Relaxed structures from a DFT study of NH2 on Se's site in free-standing monolayer 2H-WSe2

They can include metastable forms and reference structures, such as a clean host or a free molecule. Learned potentials proposed many of the starting structures, and made any amorphous part.

A slab (H2NSe71W36, charge +2, net moment 1 μB), relaxed in r2SCAN+rVV10:
110
Lattice="19.7951 0 0 -9.8975 17.143 0 0 0 19" pbc="T T F"
Se -0.027 1.92 7.571
Se 3.335 1.931 7.721
Se 16.482 1.909 7.732
Se -1.661 4.771 7.733
Se 1.656 4.763 7.728
Se -8.253 16.145 7.721
Se 8.25 16.183 7.727
Se 6.605 1.907 7.779
Se 9.897 1.909 7.789
Se 13.197 1.909 7.778
Se 4.954 4.772 7.777
Se 8.252 4.765 7.794
Se 11.546 4.76 7.791
Se 14.838 4.766 7.776
Se -3.304 7.615 7.778
Se -0.003 7.625 7.766
Se 3.303 7.614 7.785
Se 6.6 7.618 7.792
Se 9.895 7.62 7.796
Se 13.197 7.62 7.791
Se -4.953 10.473 7.789
Se -1.649 10.477 7.786
Se 1.651 10.473 7.784
Se 4.949 10.475 7.793
Se 8.249 10.473 7.792
Se 11.546 10.47 7.794
Se -6.597 13.325 7.779
Se -3.301 13.328 7.787
Se -0.002 13.334 7.786
Se 3.302 13.332 7.784
Se 6.604 13.331 7.784
Se 9.891 13.322 7.775
Se -4.939 16.185 7.754
Se -1.647 16.194 7.787
Se 1.648 16.189 7.785
Se 4.941 16.189 7.765
H 1.67 0.939 9.272
W -1.599 2.827 9.349
W 6.583 0 9.444
W 13.202 0.007 9.443
W 16.515 0.006 9.405
W -0.021 0.08 9.353
W 1.569 2.834 9.354
W 4.947 2.866 9.435
W 14.865 2.856 9.433
W -3.29 5.697 9.433
W 0.003 5.693 9.406
W 3.28 5.688 9.436
W -1.654 8.562 9.444
W 1.646 8.56 9.445
W -4.957 14.298 9.444
W 4.956 14.294 9.444
W 8.26 14.314 9.435
W 11.537 14.282 9.434
W -6.591 17.138 9.405
W 9.901 0.006 9.454
W 8.243 2.857 9.457
W 11.553 2.853 9.456
W 6.594 5.712 9.457
W 9.902 5.715 9.462
W 13.197 5.713 9.455
W -4.943 8.567 9.456
W 4.951 8.565 9.458
W 8.244 8.573 9.463
W 11.548 8.566 9.462
W -6.601 11.432 9.457
W -3.303 11.421 9.454
W 0.004 11.427 9.452
W 3.296 11.43 9.455
W 6.604 11.429 9.457
W 9.896 11.432 9.457
W -1.654 14.287 9.452
W 1.652 14.282 9.452
N -0.036 1.924 10.413
Se 3.245 1.922 11.078
Se 6.58 1.903 11.114
Se 9.898 1.906 11.124
Se 13.222 1.907 11.113
Se 16.571 1.908 11.066
Se -1.616 4.694 11.066
Se 1.606 4.688 11.077
Se 4.931 4.756 11.113
Se 8.246 4.761 11.125
Se 11.553 4.756 11.126
Se 14.861 4.752 11.108
Se -3.289 7.595 11.114
Se -0.004 7.587 11.097
Se 3.288 7.595 11.111
Se 6.594 7.614 11.129
Se 9.896 7.619 11.13
Se 13.204 7.615 11.126
Se -4.95 10.474 11.124
Se -1.647 10.467 11.116
Se 1.648 10.464 11.118
Se 4.946 10.477 11.122
Se 8.249 10.482 11.129
Se 11.547 10.477 11.125
Se -6.607 13.349 11.113
Se -3.308 13.335 11.114
Se -0.002 13.334 11.119
Se 3.309 13.34 11.117
Se 6.613 13.354 11.11
Se 9.892 13.351 11.112
Se -8.29 16.228 11.077
Se -4.972 16.203 11.108
Se -1.656 16.196 11.114
Se 1.658 16.191 11.115
Se 4.974 16.209 11.096
Se 8.289 16.263 11.075
H -0.027 1.92 11.429

A slab (H2NSe71W36, charge +1), relaxed in r2SCAN+rVV10:
110
Lattice="19.7951 0 0 -9.8975 17.143 0 0 0 19" pbc="T T F"
Se -0.027 1.92 7.572
Se 3.336 1.931 7.721
Se 16.48 1.912 7.738
Se -1.664 4.773 7.738
Se 1.657 4.768 7.733
Se -8.252 16.145 7.721
Se 8.246 16.181 7.733
Se 6.609 1.91 7.785
Se 9.902 1.909 7.798
Se 13.195 1.91 7.788
Se 4.96 4.773 7.781
Se 8.253 4.765 7.801
Se 11.546 4.764 7.802
Se 14.839 4.766 7.784
Se -3.305 7.618 7.788
Se -0.001 7.627 7.77
Se 3.303 7.616 7.789
Se 6.602 7.621 7.801
Se 9.898 7.618 7.806
Se 13.194 7.618 7.802
Se -4.951 10.47 7.798
Se -1.651 10.476 7.793
Se 1.652 10.476 7.793
Se 4.952 10.474 7.8
Se 8.248 10.471 7.801
Se 11.546 10.47 7.802
Se -6.598 13.321 7.785
Se -3.299 13.329 7.792
Se 0.001 13.333 7.794
Se 3.3 13.331 7.793
Se 6.602 13.332 7.789
Se 9.893 13.318 7.781
Se -4.935 16.182 7.76
Se -1.646 16.192 7.792
Se 1.649 16.192 7.793
Se 4.941 16.187 7.77
H 1.67 0.94 9.272
W 6.588 0.003 9.447
W 16.512 0.01 9.409
W -0.02 0.079 9.353
W -1.595 2.826 9.352
W 1.57 2.834 9.353
W 4.945 2.865 9.436
W 14.864 2.857 9.44
W -3.29 5.699 9.44
W 0 5.696 9.409
W 3.286 5.691 9.438
W -1.649 8.561 9.45
W 1.647 8.561 9.45
W -4.957 14.293 9.447
W 4.956 14.293 9.45
W 8.262 14.309 9.438
W 11.538 14.285 9.436
W -6.592 17.139 9.405
W 9.899 0.004 9.46
W 13.206 0.005 9.45
W 8.247 2.857 9.463
W 11.554 2.858 9.464
W 6.597 5.714 9.463
W 9.899 5.714 9.471
W 13.201 5.712 9.464
W -4.946 8.565 9.464
W 4.947 8.565 9.463
W 8.248 8.571 9.471
W 11.548 8.57 9.471
W -6.599 11.429 9.463
W -3.302 11.426 9.46
W 0 11.426 9.458
W 3.301 11.428 9.461
W 6.603 11.433 9.463
W 9.896 11.43 9.463
W -1.651 14.287 9.457
W 1.652 14.287 9.458
N -0.032 1.923 10.413
Se 3.243 1.921 11.077
Se 6.58 1.906 11.115
Se 9.9 1.905 11.129
Se 13.222 1.906 11.118
Se 16.574 1.91 11.068
Se -1.615 4.692 11.069
Se 1.607 4.69 11.073
Se 4.933 4.755 11.114
Se 8.244 4.759 11.132
Se 11.554 4.759 11.134
Se 14.866 4.751 11.116
Se -3.288 7.597 11.118
Se -0.001 7.586 11.101
Se 3.286 7.594 11.114
Se 6.593 7.616 11.133
Se 9.898 7.618 11.138
Se 13.203 7.614 11.134
Se -4.947 10.474 11.129
Se -1.649 10.466 11.12
Se 1.649 10.466 11.121
Se 4.949 10.476 11.127
Se 8.248 10.481 11.133
Se 11.547 10.481 11.132
Se -6.608 13.349 11.116
Se -3.307 13.338 11.118
Se 0 13.333 11.123
Se 3.307 13.339 11.121
Se 6.614 13.357 11.114
Se 9.895 13.351 11.114
Se -8.29 16.23 11.077
Se -4.971 16.203 11.105
Se -1.658 16.195 11.118
Se 1.659 16.195 11.121
Se 4.977 16.208 11.101
Se 8.289 16.263 11.073
H -0.024 1.919 11.428

A slab (H2NSe71W36, net moment 1 μB), relaxed in r2SCAN+rVV10:
110
Lattice="19.7951 0 0 -9.8975 17.143 0 0 0 19" pbc="T T F"
Se -8.187 16.143 7.489
Se 8.189 16.143 7.489
Se 0 1.891 7.584
Se 3.266 1.936 7.619
Se 6.584 1.914 7.628
Se 9.898 1.909 7.63
Se 13.212 1.914 7.628
Se 16.53 1.936 7.618
Se -1.647 4.758 7.618
Se 1.649 4.757 7.619
Se 4.945 4.756 7.624
Se 8.246 4.755 7.625
Se 11.55 4.755 7.625
Se 14.852 4.756 7.624
Se -3.296 7.617 7.609
Se 0.001 7.623 7.606
Se 3.298 7.616 7.609
Se 6.596 7.607 7.612
Se 9.898 7.605 7.612
Se 13.201 7.607 7.612
Se -4.941 10.468 7.6
Se -1.647 10.479 7.605
Se 1.649 10.479 7.605
Se 4.943 10.468 7.6
Se 8.244 10.458 7.591
Se 11.553 10.458 7.591
Se -6.579 13.311 7.574
Se -3.292 13.337 7.6
Se 0.001 13.341 7.609
Se 3.293 13.337 7.6
Se 6.581 13.311 7.574
Se 9.898 13.31 7.562
Se -4.942 16.202 7.6
Se -1.648 16.2 7.617
Se 1.65 16.201 7.617
Se 4.943 16.202 7.6
W 9.898 17.027 9.069
W 3.274 0.006 9.24
W 16.523 0.006 9.24
W 9.898 11.418 9.243
W -8.238 14.279 9.213
W 8.24 14.279 9.213
W 6.593 0.003 9.28
W 9.898 0.001 9.288
W 13.204 0.003 9.28
W -1.59 2.865 9.293
W 1.59 2.864 9.293
W 4.922 2.856 9.293
W 8.241 2.856 9.293
W 11.556 2.856 9.294
W 14.875 2.856 9.293
W -3.298 5.72 9.281
W 0.001 5.724 9.275
W 3.3 5.72 9.282
W 6.595 5.71 9.287
W 9.898 5.709 9.287
W 13.201 5.711 9.287
W -4.946 8.571 9.273
W -1.648 8.576 9.272
W 1.65 8.576 9.272
W 4.948 8.57 9.272
W 8.247 8.566 9.27
W 11.549 8.566 9.27
W -6.597 11.423 9.255
W -3.299 11.432 9.266
W 0.001 11.433 9.271
W 3.3 11.432 9.266
W 6.599 11.423 9.255
W -4.954 14.284 9.254
W -1.651 14.29 9.274
W 1.653 14.29 9.274
W 4.955 14.284 9.254
N 0 2.303 10.667
Se 3.237 1.89 10.939
Se 16.56 1.89 10.94
Se -1.651 4.784 10.946
Se 1.652 4.783 10.946
Se -3.298 7.63 10.941
Se 0.001 7.63 10.94
Se 3.299 7.63 10.941
Se 6.598 7.623 10.942
Se 9.898 7.623 10.941
Se 13.199 7.624 10.942
Se -4.952 10.482 10.93
Se -1.651 10.484 10.935
Se 1.652 10.484 10.935
Se 4.953 10.482 10.93
Se 8.252 10.481 10.922
Se 11.544 10.481 10.922
Se -6.614 13.339 10.909
Se -3.31 13.339 10.93
Se 0.001 13.337 10.937
Se 3.311 13.338 10.93
Se 6.615 13.339 10.909
Se 9.898 13.34 10.881
Se -8.295 16.212 10.86
Se -4.979 16.192 10.917
Se -1.657 16.19 10.946
Se 1.658 16.189 10.946
Se 4.98 16.192 10.917
Se 8.297 16.212 10.86
H -0.002 1.343 11.009
Se 6.579 1.901 10.952
Se 9.898 1.903 10.955
Se 13.217 1.901 10.952
Se 4.941 4.762 10.953
Se 8.246 4.762 10.955
Se 11.551 4.762 10.955
Se 14.856 4.762 10.953
H -0.003 2.877 11.511

A slab (H2NSe71W36, net moment 1 μB), relaxed in r2SCAN+rVV10:
110
Lattice="19.7951 0 0 -9.8975 17.143 0 0 0 19" pbc="T T F"
Se -0.082 1.952 7.561
Se 16.448 1.915 7.735
Se -1.683 4.798 7.735
Se 1.65 4.762 7.732
Se -4.857 16.137 7.708
Se 8.248 16.19 7.732
Se 3.305 1.888 7.763
Se 6.605 1.891 7.799
Se 9.897 1.903 7.809
Se 13.181 1.909 7.795
Se 4.948 4.749 7.795
Se 8.243 4.757 7.817
Se 11.535 4.766 7.813
Se 14.823 4.775 7.788
Se -3.311 7.63 7.795
Se 0.001 7.627 7.777
Se 3.305 7.606 7.803
Se 6.6 7.615 7.815
Se 9.893 7.622 7.82
Se 13.187 7.627 7.813
Se -4.947 10.477 7.809
Se -1.639 10.471 7.802
Se 1.662 10.47 7.804
Se 4.959 10.47 7.813
Se 8.253 10.477 7.815
Se 11.549 10.483 7.817
Se -6.583 13.334 7.799
Se -3.275 13.313 7.807
Se 0.018 13.323 7.804
Se 3.311 13.325 7.804
Se 6.613 13.335 7.803
Se 9.908 13.34 7.794
Se -8.23 16.194 7.763
Se -1.62 16.18 7.807
Se 1.659 16.184 7.802
Se 4.942 16.186 7.777
H 1.575 0.995 9.279
W -1.641 2.852 9.344
W 16.509 0.014 9.411
W -0.057 0.138 9.356
W 1.501 2.837 9.356
W 4.939 2.842 9.447
W 14.846 2.864 9.443
W -0.006 5.696 9.411
W 3.274 5.677 9.447
W 16.49 5.711 9.443
W -8.24 14.301 9.447
W 8.268 14.327 9.447
W -6.422 17.041 9.42
W 13.208 0.002 9.458
W 8.243 2.845 9.474
W 11.545 2.858 9.474
W 6.585 5.706 9.475
W 9.89 5.715 9.483
W 13.191 5.718 9.472
W -4.95 8.573 9.474
W -1.646 8.561 9.458
W 1.649 8.556 9.459
W 4.948 8.561 9.476
W 8.245 8.573 9.484
W 11.543 8.577 9.483
W -6.59 11.439 9.474
W -3.287 11.413 9.472
W 0.012 11.418 9.47
W 3.31 11.422 9.473
W 6.607 11.434 9.476
W 9.899 11.444 9.474
W -4.922 14.299 9.459
W -1.627 14.273 9.47
W 1.665 14.28 9.47
W 4.962 14.294 9.459
W -3.297 17.113 9.459
W 0.019 17.14 9.472
N -0.103 1.964 10.424
Se 3.213 1.882 11.052
Se 6.576 1.888 11.123
Se 9.898 1.9 11.14
Se 13.214 1.907 11.124
Se 16.55 1.918 11.069
Se -1.634 4.708 11.069
Se 1.595 4.681 11.086
Se 4.919 4.731 11.121
Se 8.234 4.751 11.14
Se 11.546 4.761 11.142
Se 14.854 4.757 11.12
Se -3.292 7.603 11.124
Se -0.001 7.58 11.107
Se 3.286 7.582 11.122
Se 6.59 7.609 11.144
Se 9.894 7.621 11.149
Se 13.197 7.621 11.142
Se -4.944 10.478 11.14
Se -1.637 10.457 11.133
Se 1.658 10.458 11.132
Se 4.955 10.472 11.139
Se 8.253 10.488 11.144
Se 11.55 10.493 11.14
Se -3.284 13.322 11.128
Se 0.018 13.323 11.137
Se 3.32 13.335 11.132
Se -6.596 13.361 11.123
Se 6.624 13.364 11.122
Se 9.909 13.374 11.121
Se -1.632 16.183 11.128
Se 1.672 16.188 11.133
Se 4.982 16.211 11.107
Se -8.272 16.276 11.052
Se 8.291 16.279 11.086
Se -4.894 16.159 11.183
H -0.099 1.962 11.439

A slab (H2NSe71W36, charge -1), relaxed in r2SCAN+rVV10:
110
Lattice="19.7951 0 0 -9.8975 17.143 0 0 0 19" pbc="T T F"
Se -0.1 1.963 7.558
Se -4.846 16.13 7.592
Se 16.436 1.917 7.737
Se -1.69 4.809 7.737
Se 1.648 4.761 7.734
Se 8.248 16.194 7.734
Se 3.288 1.85 7.789
Se 6.594 1.877 7.804
Se 9.893 1.902 7.811
Se 13.174 1.909 7.801
Se 4.943 4.733 7.798
Se 8.233 4.748 7.826
Se 11.528 4.768 7.819
Se 14.816 4.78 7.792
Se -3.314 7.638 7.801
Se 0 7.63 7.782
Se 3.304 7.601 7.81
Se 6.597 7.612 7.822
Se 9.889 7.624 7.826
Se 13.182 7.634 7.819
Se -4.948 10.484 7.811
Se -1.639 10.477 7.806
Se 1.663 10.471 7.812
Se 4.96 10.471 7.819
Se 8.254 10.482 7.822
Se 11.552 10.497 7.826
Se -3.289 13.328 7.83
Se 0.017 13.325 7.806
Se 3.311 13.326 7.812
Se 6.617 13.339 7.811
Se -6.577 13.352 7.804
Se 9.919 13.354 7.798
Se -8.205 16.228 7.79
Se -1.639 16.187 7.831
Se 1.656 16.182 7.805
Se 4.94 16.186 7.782
H 1.528 1.019 9.279
W 18.138 2.862 9.343
W 16.506 0.016 9.414
W -0.066 0.158 9.358
W 1.48 2.836 9.358
W 14.838 2.868 9.446
W -0.009 5.699 9.414
W 16.483 5.717 9.446
W -6.3 16.973 9.427
W 9.927 0.005 9.478
W 13.204 0 9.462
W 4.923 2.83 9.452
W 8.246 2.832 9.479
W 11.538 2.858 9.478
W 3.274 5.668 9.452
W 6.575 5.7 9.48
W 9.883 5.716 9.488
W 13.185 5.722 9.476
W -4.954 8.58 9.478
W -1.646 8.566 9.462
W 1.649 8.555 9.464
W 4.947 8.561 9.481
W 8.243 8.575 9.489
W 11.539 8.584 9.488
W -6.578 11.445 9.479
W -3.289 11.404 9.477
W 0.013 11.423 9.476
W 3.311 11.423 9.479
W 6.607 11.437 9.481
W 9.898 11.457 9.48
W -8.238 14.321 9.451
W -1.62 14.27 9.476
W 1.662 14.279 9.476
W 4.963 14.296 9.465
W 8.275 14.332 9.452
W -4.928 14.4 9.463
W -3.391 17.069 9.463
N -0.126 1.979 10.428
Se 3.195 1.848 11.034
Se -8.25 16.309 11.033
Se 6.564 1.875 11.129
Se 9.894 1.899 11.148
Se 13.208 1.908 11.126
Se 16.541 1.921 11.07
Se -1.641 4.715 11.07
Se 1.591 4.677 11.091
Se 4.913 4.716 11.127
Se 8.224 4.742 11.141
Se 11.539 4.763 11.145
Se 14.848 4.762 11.122
Se -3.295 7.609 11.126
Se -0.003 7.581 11.111
Se 3.285 7.576 11.125
Se 6.588 7.606 11.148
Se 13.193 7.627 11.145
Se -4.945 10.484 11.148
Se -1.636 10.462 11.139
Se 1.659 10.458 11.136
Se 4.956 10.473 11.144
Se 8.254 10.493 11.148
Se 11.553 10.507 11.141
Se -3.299 13.337 11.116
Se 0.017 13.325 11.147
Se 3.32 13.336 11.136
Se -6.59 13.379 11.129
Se 6.629 13.369 11.125
Se 9.92 13.388 11.128
Se -1.652 16.192 11.115
Se 1.67 16.187 11.14
Se 4.981 16.213 11.111
Se 8.293 16.285 11.091
Se 9.89 7.624 11.153
Se -4.887 16.154 11.309
H -0.12 1.976 11.442

A slab (H2NSe71W36, charge -1), relaxed in r2SCAN+rVV10:
110
Lattice="19.7951 0 0 -9.8975 17.143 0 0 0 19" pbc="T T F"
Se -8.2 16.149 7.425
Se 8.201 16.149 7.425
Se 0.001 1.918 7.47
Se -4.941 10.467 7.543
Se 4.943 10.468 7.543
Se 8.242 10.456 7.532
Se 11.554 10.456 7.532
Se -6.581 13.313 7.509
Se -3.29 13.335 7.539
Se 3.291 13.336 7.54
Se 6.582 13.314 7.509
Se 9.898 13.307 7.493
Se -4.94 16.201 7.531
Se 4.941 16.201 7.531
Se 3.253 1.937 7.574
Se 6.574 1.915 7.58
Se 9.898 1.91 7.579
Se 13.222 1.915 7.581
Se 16.544 1.937 7.575
Se -1.642 4.74 7.588
Se 1.644 4.741 7.588
Se 4.94 4.754 7.573
Se 8.244 4.753 7.577
Se 11.553 4.753 7.577
Se 14.857 4.753 7.574
Se -3.293 7.617 7.555
Se 0.001 7.618 7.555
Se 3.294 7.617 7.555
Se 6.593 7.604 7.561
Se 9.898 7.602 7.559
Se 13.204 7.604 7.562
Se -1.646 10.477 7.55
Se 1.647 10.477 7.55
Se 0.001 13.341 7.551
Se -1.647 16.202 7.561
Se 1.649 16.202 7.561
W 9.898 17.097 8.981
W -8.243 14.282 9.141
W 8.245 14.282 9.141
W 9.898 0 9.233
W 4.913 2.862 9.244
W 8.239 2.853 9.242
W 11.558 2.853 9.243
W 14.883 2.862 9.245
W -3.305 5.728 9.232
W 0.001 5.731 9.232
W 3.306 5.728 9.231
W 6.59 5.708 9.236
W 9.898 5.709 9.236
W 13.206 5.708 9.237
W -4.943 8.574 9.219
W -1.646 8.576 9.22
W 1.648 8.576 9.22
W 4.944 8.574 9.218
W 8.247 8.566 9.215
W 11.55 8.566 9.215
W -6.598 11.428 9.194
W -3.299 11.433 9.208
W 0.001 11.435 9.214
W 3.301 11.433 9.208
W 6.599 11.428 9.194
W 9.898 11.419 9.18
W -4.953 14.286 9.188
W -1.651 14.29 9.215
W 1.652 14.29 9.215
W 4.954 14.286 9.189
W -6.629 17.125 9.167
W -3.309 17.14 9.222
W 3.31 17.14 9.223
W 6.63 17.125 9.168
W -1.528 2.832 9.263
W 1.53 2.832 9.262
N 0.001 2.388 10.748
Se 9.898 13.347 10.812
Se -6.62 13.351 10.843
Se 6.621 13.351 10.843
Se -8.323 16.233 10.78
Se 8.324 16.232 10.781
Se 3.221 1.87 10.882
Se 6.571 1.896 10.896
Se 9.898 1.9 10.902
Se 13.226 1.896 10.897
Se 16.576 1.869 10.883
Se -1.654 4.781 10.89
Se 1.656 4.781 10.89
Se 4.936 4.762 10.906
Se 8.243 4.76 10.902
Se 11.553 4.76 10.902
Se 14.86 4.762 10.907
Se -3.297 7.636 10.892
Se 0.001 7.634 10.893
Se 3.298 7.636 10.891
Se 6.596 7.625 10.886
Se 9.898 7.625 10.886
Se 13.2 7.625 10.886
Se -4.954 10.488 10.871
Se -1.652 10.488 10.878
Se 1.653 10.488 10.877
Se 4.956 10.488 10.871
Se 8.253 10.486 10.861
Se 11.544 10.487 10.861
Se -3.314 13.341 10.868
Se 0.001 13.339 10.879
Se 3.315 13.341 10.868
Se -4.988 16.188 10.853
Se -1.659 16.187 10.889
Se 1.66 16.187 10.889
Se 4.989 16.188 10.854
H 0.001 1.43 11.073
H 0.001 2.995 11.575

A slab (H2NSe71W36, charge -1), relaxed in r2SCAN+rVV10:
110
Lattice="19.7951 0 0 -9.8975 17.143 0 0 0 19" pbc="T T F"
Se -0.008 1.9 7.189
Se 9.908 13.317 7.346
Se 8.247 16.205 7.34
Se 3.297 1.91 7.355
Se 6.596 1.907 7.406
Se 9.9 1.904 7.419
Se 13.201 1.901 7.405
Se 16.493 1.886 7.376
Se -1.659 4.762 7.35
Se 1.653 4.758 7.356
Se 4.95 4.761 7.398
Se 8.248 4.759 7.416
Se 11.548 4.759 7.416
Se 14.844 4.765 7.389
Se -3.301 7.617 7.399
Se -0.001 7.627 7.381
Se 3.299 7.613 7.401
Se 6.596 7.614 7.409
Se 9.899 7.614 7.412
Se 13.197 7.619 7.409
Se -4.948 10.476 7.406
Se -1.65 10.479 7.406
Se 1.649 10.478 7.404
Se 4.944 10.469 7.401
Se 8.247 10.468 7.395
Se 11.553 10.47 7.397
Se -6.601 13.335 7.391
Se -3.296 13.333 7.406
Se 0.002 13.335 7.412
Se 3.299 13.338 7.405
Se 6.579 13.316 7.352
Se -8.258 16.189 7.352
Se -4.943 16.186 7.383
Se -1.643 16.191 7.412
Se 1.663 16.192 7.418
Se 4.969 16.2 7.41
W 8.243 14.297 8.949
W 3.285 0.009 9.019
W -0.024 0.095 8.976
W -1.574 2.817 8.965
W 1.564 2.808 8.968
W 14.864 2.866 9.044
W -3.288 5.696 9.047
W -0.003 5.7 9.02
W 6.599 11.436 9.05
W 9.9 11.436 9.044
W 11.521 14.299 9.027
W 6.589 -0.001 9.064
W 9.903 -0.001 9.08
W 13.216 0.006 9.076
W 16.566 0.001 9.085
W 4.921 2.854 9.052
W 8.242 2.854 9.078
W 11.557 2.854 9.078
W 3.284 5.694 9.051
W 6.591 5.71 9.074
W 9.898 5.713 9.08
W 13.205 5.714 9.071
W -4.945 8.569 9.07
W -1.647 8.564 9.06
W 1.646 8.563 9.06
W 4.944 8.567 9.07
W 8.246 8.569 9.07
W 11.548 8.575 9.073
W -6.602 11.434 9.062
W -3.3 11.428 9.071
W 0 11.426 9.072
W 3.301 11.428 9.067
W -4.956 14.29 9.058
W -1.651 14.285 9.075
W 1.654 14.284 9.076
W 4.972 14.279 9.052
N -0.011 1.906 10.015
Se 3.206 1.904 10.681
Se 6.568 1.903 10.728
Se 9.9 1.904 10.742
Se 13.233 1.912 10.733
Se 16.582 1.936 10.696
Se -1.609 4.689 10.679
Se 1.605 4.684 10.679
Se 4.925 4.749 10.724
Se 8.241 4.76 10.741
Se 11.556 4.761 10.739
Se 14.868 4.755 10.725
Se -3.287 7.596 10.722
Se -0.001 7.588 10.711
Se 3.286 7.597 10.724
Se 6.593 7.618 10.736
Se 9.897 7.624 10.739
Se 13.201 7.62 10.736
Se -4.954 10.479 10.732
Se -1.65 10.466 10.731
Se 1.653 10.467 10.73
Se 4.957 10.484 10.728
Se 8.251 10.493 10.715
Se 11.538 10.495 10.727
Se -3.311 13.337 10.732
Se 0.001 13.33 10.74
Se 3.322 13.337 10.727
Se -6.63 13.359 10.71
Se 6.651 13.378 10.696
Se 9.856 13.384 10.68
Se -4.981 16.202 10.71
Se -1.658 16.193 10.735
Se 1.666 16.192 10.739
Se 4.988 16.189 10.726
Se -8.295 16.257 10.669
Se 8.356 16.425 10.856
H -0.083 1.854 11.038
H 18.46 0.656 11.811

A slab (H2NSe71W36, charge -1, net moment 2 μB), relaxed in r2SCAN+rVV10:
110
Lattice="19.7951 0 0 -9.8975 17.143 0 0 0 19" pbc="T T F"
Se -0.082 1.952 7.571
Se 16.444 1.916 7.74
Se -1.686 4.8 7.74
Se 1.646 4.766 7.74
Se -4.857 16.137 7.705
Se 8.243 16.191 7.74
Se 3.304 1.883 7.775
Se 6.603 1.892 7.808
Se 9.893 1.904 7.817
Se 13.178 1.909 7.803
Se 4.944 4.751 7.804
Se 8.24 4.758 7.823
Se 11.532 4.767 7.821
Se 14.82 4.776 7.796
Se -3.312 7.633 7.803
Se -0.002 7.631 7.786
Se 3.301 7.608 7.811
Se 6.596 7.615 7.825
Se 9.89 7.623 7.829
Se 13.184 7.628 7.821
Se -4.951 10.479 7.817
Se -1.642 10.474 7.807
Se 1.659 10.473 7.812
Se 4.955 10.472 7.82
Se 8.249 10.479 7.825
Se 11.546 10.485 7.823
Se -6.586 13.335 7.807
Se -3.28 13.315 7.817
Se 0.014 13.325 7.812
Se 3.305 13.326 7.812
Se 6.608 13.337 7.811
Se 9.904 13.342 7.804
Se -8.228 16.197 7.775
Se -1.625 16.182 7.817
Se 1.655 16.185 7.807
Se 4.937 16.186 7.787
H 1.562 1.002 9.281
W -1.649 2.856 9.346
W 16.504 0.016 9.416
W -0.06 0.128 9.362
W 1.508 2.844 9.362
W 14.843 2.864 9.448
W -0.011 5.699 9.416
W 16.488 5.713 9.448
W -6.41 17.034 9.427
W 13.2 0.001 9.463
W 4.94 2.843 9.454
W 8.241 2.848 9.48
W 11.542 2.859 9.479
W 3.267 5.681 9.453
W 6.585 5.704 9.48
W 9.886 5.713 9.488
W 13.188 5.719 9.477
W -1.649 8.567 9.463
W 1.647 8.56 9.465
W 4.942 8.565 9.482
W 8.242 8.574 9.49
W 11.542 8.581 9.488
W 14.842 8.574 9.479
W -6.595 11.439 9.48
W -3.287 11.412 9.477
W 0.006 11.419 9.475
W 3.306 11.424 9.479
W 6.6 11.436 9.482
W 9.899 11.445 9.48
W -8.241 14.299 9.453
W -4.926 14.309 9.465
W -1.631 14.274 9.476
W 1.661 14.284 9.475
W 4.957 14.292 9.465
W 8.26 14.33 9.453
W -3.308 17.111 9.465
W 0.019 17.14 9.477
N -0.106 1.965 10.415
Se 3.212 1.879 11.054
Se 6.575 1.889 11.128
Se 9.895 1.901 11.143
Se 13.211 1.907 11.126
Se 16.548 1.919 11.071
Se -1.637 4.709 11.071
Se 1.591 4.684 11.09
Se 4.915 4.734 11.124
Se 8.232 4.752 11.145
Se 11.544 4.762 11.145
Se 14.851 4.758 11.121
Se -3.294 7.605 11.126
Se -0.005 7.584 11.109
Se 3.282 7.585 11.126
Se 6.587 7.61 11.146
Se 13.195 7.621 11.145
Se -4.947 10.48 11.143
Se -1.64 10.46 11.138
Se 1.655 10.461 11.136
Se 4.951 10.475 11.144
Se 8.25 10.49 11.146
Se 11.547 10.494 11.145
Se -3.289 13.324 11.13
Se 0.014 13.325 11.14
Se 3.314 13.336 11.136
Se -6.597 13.361 11.127
Se 6.619 13.365 11.126
Se 9.904 13.376 11.124
Se -1.636 16.186 11.13
Se 1.668 16.189 11.138
Se 4.976 16.211 11.109
Se -8.27 16.278 11.053
Se 8.285 16.279 11.09
Se 9.891 7.622 11.151
Se -4.894 16.158 11.198
H -0.103 1.964 11.429
